Relaxed structures: C2/c Ta2O5(100) on P63/mmc InGaO3(0001)

2 cells of Ta2O5(100) on 6 of InGaO3(0001), with [001] along [01-10]; the film is strained by +4.4% and +3.0% in the plane and −2.4% along its normal. The learned potential PET-MAD placed the film on the substrate, for up to three pairs of terminations. DFT then relaxed up to 6 Å on each side of the interface, with the rest of the substrate held and the rest of the film rigid, and the same atoms of each slab alone.

The strained slab of C2/c Ta2O5(100) alone (60 O and 24 Ta atoms), relaxed in r2SCAN+rVV10:
84
Lattice="-4.9823 -2.8765 0 4.9823 -8.6296 0 0 0 30.24" pbc="T T F"
O 0.551 -9.464 6.562
O 3.038 -8.019 6.562
O -1.94 -5.149 6.562
O 0.547 -3.705 6.562
Ta -0.112 -11.171 7.228
Ta 1.229 -7.741 7.229
O -0.703 -7.318 7.219
Ta -2.603 -6.856 7.228
O 1.779 -5.863 7.218
Ta -1.262 -3.427 7.229
O -3.194 -3.003 7.219
O -0.712 -1.548 7.218
O -0.345 -10.702 9.037
O 1.521 -8.179 9.038
O -2.837 -6.387 9.037
O -0.971 -3.864 9.038
O -0.417 -6.875 10.413
O 2.307 -5.842 10.407
O -2.908 -2.56 10.413
O -0.184 -1.527 10.407
Ta 0.295 -11.079 10.788
Ta 1.516 -7.437 10.79
Ta -2.197 -6.764 10.788
Ta -0.976 -3.122 10.79
O 0.326 -9.226 11.536
O 3.137 -8.333 11.538
O -2.165 -4.911 11.535
O 0.646 -4.018 11.538
O -1.923 -7.642 12.647
O -4.414 -3.328 12.647
O 0.899 -6.752 12.652
O -1.592 -2.438 12.652
Ta 3.417 -9.231 13.404
Ta -0.309 -8.548 13.401
Ta 0.926 -4.916 13.404
Ta -2.8 -4.233 13.401
O 1.635 -9.115 13.787
O 3.879 -7.255 13.796
O -0.857 -4.801 13.787
O 1.387 -2.94 13.796
O -0.278 -7.711 15.125
O 1.683 -5.284 15.124
O -2.769 -3.396 15.125
O -0.809 -0.969 15.124
O 0.011 -10.051 16.456
O 2.259 -8.193 16.463
O -2.48 -5.736 16.456
O -0.233 -3.879 16.463
Ta 4.204 -8.762 16.846
Ta 0.477 -8.077 16.846
Ta 1.713 -4.447 16.846
Ta -2.014 -3.762 16.846
O -1.658 -8.224 17.602
O 0.503 -6.238 17.597
O -4.149 -3.909 17.602
O -1.988 -1.923 17.597
O 0.756 -8.972 18.7
O 3.577 -8.083 18.704
O -1.735 -4.658 18.7
O 1.086 -3.768 18.704
Ta 2.368 -9.884 19.449
Ta -0.123 -5.569 19.449
Ta 3.586 -6.235 19.45
Ta 1.095 -1.921 19.45
O -0.916 -7.155 19.843
O 1.811 -6.129 19.837
O -3.407 -2.84 19.843
O -0.68 -1.814 19.837
O -0.744 -9.469 21.205
O 2.381 -9.133 21.202
O -3.236 -5.154 21.205
O -0.11 -4.818 21.202
Ta 2.662 -9.562 23.013
Ta -0.981 -9.006 23.014
Ta 0.171 -5.247 23.013
Ta -3.472 -4.691 23.014
O -0.39 -7.133 23.063
O 2.085 -5.673 23.054
O -2.881 -2.818 23.063
O -0.406 -1.359 23.054
O 0.829 -9.309 23.68
O 3.305 -7.842 23.685
O -1.663 -4.994 23.68
O 0.814 -3.527 23.685
